Relaxed structures: TiN(001) on LiTaO3(10−10) (lithium niobate structure)

The metal film is strained to fit the substrate, and the learned potential PET-MAD placed it. DFT then relaxed the substrate's upper half and the film's two nearest planes, with the rest of the film rigid.

The substrate's slab alone (24 Li, 72 O and 24 Ta atoms), relaxed in r2SCAN+rVV10:
120
Lattice="3.5646 -9.5902 0 14.683 0 0 0 0 28.2302" pbc="T T F"
O 10.102 -6.69 5.5
O 2.178 -5.12 5.5
O 8.32 -1.895 5.5
O 0.395 -0.324 5.5
Li 5.506 -8.912 6.149
Li 11.928 -6.438 6.149
Li 3.724 -4.116 6.149
Li 10.146 -1.643 6.149
O 13.176 -7.818 6.428
O 5.548 -7.052 6.429
O 11.393 -3.023 6.428
O 3.766 -2.257 6.429
O 8.821 -9.424 6.499
O 15.887 -8.68 6.499
O 7.039 -4.629 6.499
O 14.104 -3.885 6.499
Ta 9.339 -7.655 6.781
Ta 15.652 -4.887 6.781
Ta 7.557 -2.86 6.781
Ta 13.87 -0.091 6.781
Ta 14.287 -8.269 7.727
Ta 6.096 -5.986 7.727
Ta 12.504 -3.474 7.727
Ta 4.314 -1.19 7.727
O 8.057 -6.739 7.792
O 15.279 -6.417 7.793
O 6.275 -1.944 7.792
O 13.497 -1.622 7.793
O 6.396 -9.566 8
O 3.728 -8.656 8.012
O 10.749 -7.793 8.011
O 12.175 -5.362 7.999
O 4.613 -4.77 8
O 1.946 -3.861 8.012
O 8.966 -2.998 8.011
O 10.392 -0.567 7.999
Li 17.067 -7.229 8.211
Li 8.882 -4.957 8.21
Li 15.285 -2.433 8.211
Li 7.1 -0.162 8.21
O 13.237 -7.623 9.244
O 5.724 -7.16 9.244
O 11.455 -2.828 9.244
O 3.942 -2.365 9.244
O 9.11 -9.564 9.415
O 16.013 -8.386 9.415
O 7.327 -4.769 9.415
O 14.231 -3.591 9.415
Ta 5.035 -9.044 9.463
Li 7.83 -8.005 9.463
Ta 11.486 -6.646 9.463
Li 14.281 -5.607 9.463
Ta 3.253 -4.249 9.463
Li 6.048 -3.21 9.463
Ta 9.703 -1.851 9.463
Li 12.498 -0.812 9.463
O 2.936 -6.122 9.662
O 10.022 -5.434 9.662
O 1.154 -1.327 9.662
O 8.24 -0.639 9.662
Li 11.313 -4.191 10.491
Li 4.701 -6.383 10.613
O 3.793 -8.306 10.676
O 1.974 -3.584 10.724
O 9.034 -3.098 10.708
Li 2.964 -1.587 10.67
Li 12.962 -8.748 10.819
O 10.867 -7.935 10.774
O 12.454 -5.679 10.836
O 4.694 -4.428 10.79
O 6.466 -9.176 10.873
Ta 16.602 -7.431 10.903
Ta 8.387 -5.064 10.912
Ta 14.87 -2.779 10.94
Ta 6.582 -0.241 10.933
O 10.691 -0.719 10.984
O 6.182 -2.141 11.09
O 13.494 -1.38 11.122
O 8.053 -6.918 11.211
O 14.984 -6.477 11.161
O 11.536 -2.965 11.748
Li 3.838 -9.314 12.219
O 16.551 -8.767 12.319
O 2.807 -6.14 12.34
O 7.215 -4.389 12.288
O 14.436 -4.024 12.293
O 8.038 -0.581 12.3
O 9.005 -9.195 12.386
Li 9.905 -7.074 12.375
Li 8.196 -2.502 12.428
O 1.08 -1.437 12.379
Ta 12.062 -0.993 12.393
O 9.86 -4.99 12.501
Ta 5.495 -3.385 12.491
O 3.665 -2.628 12.528
Ta 7.221 -8.33 12.645
Ta 13.598 -6.042 12.628
O 5.249 -7.766 12.825
O 12.871 -7.823 12.789
Li 16.105 -4.831 13.283
Ta 10.986 -3.658 13.3
Ta 4.095 -6.515 13.618
Ta 2.388 -1.842 13.596
Ta 9.264 -0.074 13.649
O 12.355 -4.972 13.74
O 9.74 -2.188 13.681
O 14.74 -9.496 13.821
O 7.733 -7.052 13.806
O 14.922 -6.231 13.847
O 5.093 -4.903 13.826
O 6.16 -2.313 13.771
O 12.522 -2.188 13.812
Li 7.106 -5.343 13.966
O 3.183 -0.152 13.977
Li 14.078 -3.297 14.116
Li 15.955 -7.826 14.245
Li 6.47 -0.534 14.211
O 1.556 -3.127 14.575
O 3.144 -7.238 14.935
O 11.735 -9.462 15.024

The substrate's slab alone (24 Li, 72 O and 24 Ta atoms), relaxed in r2SCAN+rVV10:
120
Lattice="3.5646 -9.5902 0 14.683 0 0 0 0 28.2302" pbc="T T F"
O 10.102 -6.69 5.5
O 2.178 -5.12 5.5
O 8.32 -1.895 5.5
O 0.395 -0.324 5.5
Li 5.506 -8.912 6.149
Li 11.928 -6.438 6.149
Li 3.724 -4.116 6.149
Li 10.146 -1.643 6.149
O 13.176 -7.818 6.428
O 5.548 -7.052 6.429
O 11.393 -3.023 6.428
O 3.766 -2.257 6.429
O 8.821 -9.424 6.499
O 15.887 -8.68 6.499
O 7.039 -4.629 6.499
O 14.104 -3.885 6.499
Ta 9.339 -7.655 6.781
Ta 15.652 -4.887 6.781
Ta 7.557 -2.86 6.781
Ta 13.87 -0.091 6.781
Ta 14.287 -8.269 7.727
Ta 6.096 -5.986 7.727
Ta 12.504 -3.474 7.727
Ta 4.314 -1.19 7.727
O 8.057 -6.739 7.792
O 15.279 -6.417 7.793
O 6.275 -1.944 7.792
O 13.497 -1.622 7.793
O 6.396 -9.566 8
O 3.728 -8.656 8.012
O 10.749 -7.793 8.011
O 12.175 -5.362 7.999
O 4.613 -4.77 8
O 1.946 -3.861 8.012
O 8.966 -2.998 8.011
O 10.392 -0.567 7.999
Li 17.067 -7.229 8.211
Li 8.882 -4.957 8.21
Li 15.285 -2.433 8.211
Li 7.1 -0.162 8.21
O 13.237 -7.623 9.244
O 5.724 -7.16 9.244
O 11.455 -2.828 9.244
O 3.942 -2.365 9.244
O 9.11 -9.564 9.415
O 16.013 -8.386 9.415
O 7.327 -4.769 9.415
O 14.231 -3.591 9.415
Ta 5.035 -9.044 9.463
Li 7.83 -8.005 9.463
Ta 11.486 -6.646 9.463
Li 14.281 -5.607 9.463
Ta 3.253 -4.249 9.463
Li 6.048 -3.21 9.463
Ta 9.703 -1.851 9.463
Li 12.498 -0.812 9.463
O 2.936 -6.122 9.662
O 10.022 -5.434 9.662
O 1.154 -1.327 9.662
O 8.24 -0.639 9.662
Li 13.055 -8.829 10.702
Li 4.791 -6.365 10.706
Li 11.273 -4.034 10.702
Li 3.009 -1.57 10.706
O 6.47 -9.187 10.825
O 3.739 -8.427 10.765
O 10.908 -7.96 10.765
O 12.479 -5.601 10.825
O 4.688 -4.391 10.825
O 1.956 -3.632 10.765
O 9.125 -3.164 10.765
O 10.697 -0.805 10.825
Ta 16.618 -7.467 10.891
Ta 8.385 -5.07 10.891
Ta 14.835 -2.672 10.891
Ta 6.603 -0.275 10.891
O 8.07 -6.96 11.079
O 15.147 -6.24 11.079
O 6.288 -2.165 11.079
O 13.364 -1.445 11.079
O 9.041 -9.216 12.329
O 16.185 -8.693 12.33
Li 9.869 -7.28 12.291
O 2.897 -6.214 12.306
O 9.93 -5.394 12.304
Li 16.301 -4.824 12.294
O 7.259 -4.421 12.329
O 14.402 -3.897 12.33
Li 8.086 -2.485 12.291
O 1.114 -1.419 12.306
O 8.148 -0.599 12.304
Li 14.518 -0.029 12.294
Ta 7.307 -8.165 12.561
O 13.031 -7.665 12.55
O 5.531 -7.283 12.559
Ta 13.781 -5.828 12.56
Ta 5.524 -3.37 12.561
O 11.248 -2.87 12.55
O 3.749 -2.487 12.559
Ta 11.999 -1.033 12.56
Ta 12.6 -9.177 13.561
Ta 4.227 -6.404 13.566
Ta 10.818 -4.382 13.561
Ta 2.445 -1.608 13.566
O 8.062 -7.028 13.729
O 15.098 -6.187 13.729
O 6.279 -2.233 13.729
O 13.316 -1.392 13.729
O 6.686 -9.475 13.915
O 12.449 -5.258 13.916
O 4.903 -4.68 13.915
O 10.667 -0.463 13.916
Li 16.277 -7.592 14.191
Li 8.041 -5.191 14.187
Li 14.495 -2.797 14.191
Li 6.259 -0.396 14.187
O 11.34 -8.928 14.798
O 3.428 -7.401 14.807
O 9.558 -4.133 14.798
O 1.646 -2.606 14.807

The strained film alone (68 N and 68 Ti atoms), relaxed in r2SCAN+rVV10:
136
Lattice="3.5646 -9.5902 0 14.683 0 0 0 0 28.2302" pbc="T T F"
N 6.126 -9.08 17.01
N 10.235 -8.516 17.01
N 14.344 -7.952 17.01
N 3.77 -7.388 17.01
N 7.879 -6.824 17.01
N 11.988 -6.259 17.01
N 16.097 -5.695 17.01
N 5.522 -5.131 17.01
N 9.631 -4.567 17.01
N 13.74 -4.003 17.01
N 3.166 -3.439 17.01
N 7.275 -2.875 17.01
N 11.384 -2.31 17.01
N 0.809 -1.746 17.01
N 4.918 -1.182 17.01
N 9.027 -0.618 17.01
N 13.136 -0.054 17.01
Ti 4.072 -9.362 17.196
Ti 8.181 -8.798 17.196
Ti 12.29 -8.234 17.196
Ti 16.399 -7.67 17.196
Ti 5.825 -7.105 17.196
Ti 9.934 -6.541 17.196
Ti 14.043 -5.977 17.196
Ti 3.468 -5.413 17.196
Ti 7.577 -4.849 17.196
Ti 11.686 -4.285 17.196
Ti 15.795 -3.721 17.196
Ti 5.221 -3.156 17.196
Ti 9.33 -2.592 17.196
Ti 13.438 -2.028 17.196
Ti 2.864 -1.464 17.196
Ti 6.973 -0.9 17.196
Ti 11.082 -0.336 17.196
N 4.072 -9.361 19.233
Ti 6.127 -9.079 19.226
N 8.181 -8.797 19.233
Ti 10.236 -8.515 19.226
N 12.29 -8.233 19.233
Ti 14.345 -7.951 19.226
N 16.399 -7.669 19.233
Ti 3.77 -7.387 19.226
N 5.825 -7.105 19.233
Ti 7.879 -6.823 19.226
N 9.934 -6.541 19.233
Ti 11.988 -6.259 19.226
N 14.043 -5.977 19.233
Ti 16.097 -5.695 19.226
N 3.468 -5.413 19.233
Ti 5.523 -5.13 19.226
N 7.577 -4.848 19.233
Ti 9.632 -4.566 19.226
N 11.686 -4.284 19.233
Ti 13.74 -4.002 19.226
N 15.795 -3.72 19.233
Ti 3.166 -3.438 19.226
N 5.221 -3.156 19.233
Ti 7.275 -2.874 19.226
N 9.33 -2.592 19.233
Ti 11.384 -2.31 19.226
N 13.438 -2.028 19.233
Ti 0.81 -1.746 19.226
N 2.864 -1.464 19.233
Ti 4.919 -1.182 19.226
N 6.973 -0.9 19.233
Ti 9.027 -0.617 19.226
N 11.082 -0.335 19.233
Ti 13.136 -0.053 19.226
Ti 4.072 -9.362 21.395
N 6.126 -9.08 21.395
Ti 8.181 -8.798 21.395
N 10.235 -8.516 21.395
Ti 12.29 -8.234 21.395
N 14.344 -7.952 21.395
Ti 16.398 -7.669 21.395
N 3.77 -7.387 21.395
Ti 5.824 -7.105 21.395
N 7.879 -6.823 21.395
Ti 9.933 -6.541 21.395
N 11.988 -6.259 21.395
Ti 14.042 -5.977 21.395
N 16.096 -5.695 21.395
Ti 3.468 -5.413 21.395
N 5.522 -5.131 21.395
Ti 7.577 -4.849 21.395
N 9.631 -4.567 21.395
Ti 11.686 -4.285 21.395
N 13.74 -4.003 21.395
Ti 15.794 -3.72 21.395
N 3.166 -3.438 21.395
Ti 5.22 -3.156 21.395
N 7.275 -2.874 21.395
Ti 9.329 -2.592 21.395
N 11.384 -2.31 21.395
Ti 13.438 -2.028 21.395
N 0.809 -1.746 21.395
Ti 2.864 -1.464 21.395
N 4.918 -1.182 21.395
Ti 6.973 -0.9 21.395
N 9.027 -0.618 21.395
Ti 11.081 -0.336 21.395
N 13.136 -0.054 21.395
N 4.072 -9.362 23.507
Ti 6.126 -9.08 23.507
N 8.181 -8.798 23.507
Ti 10.235 -8.516 23.507
N 12.29 -8.234 23.507
Ti 14.344 -7.952 23.507
N 16.398 -7.669 23.507
Ti 3.77 -7.387 23.507
N 5.824 -7.105 23.507
Ti 7.879 -6.823 23.507
N 9.933 -6.541 23.507
Ti 11.988 -6.259 23.507
N 14.042 -5.977 23.507
Ti 16.096 -5.695 23.507
N 3.468 -5.413 23.507
Ti 5.522 -5.131 23.507
N 7.577 -4.849 23.507
Ti 9.631 -4.567 23.507
N 11.686 -4.285 23.507
Ti 13.74 -4.003 23.507
N 15.794 -3.72 23.507
Ti 3.166 -3.438 23.507
N 5.22 -3.156 23.507
Ti 7.275 -2.874 23.507
N 9.329 -2.592 23.507
Ti 11.384 -2.31 23.507
N 13.438 -2.028 23.507
Ti 0.809 -1.746 23.507
N 2.864 -1.464 23.507
Ti 4.918 -1.182 23.507
N 6.973 -0.9 23.507
Ti 9.027 -0.618 23.507
N 11.081 -0.336 23.507
Ti 13.136 -0.054 23.507
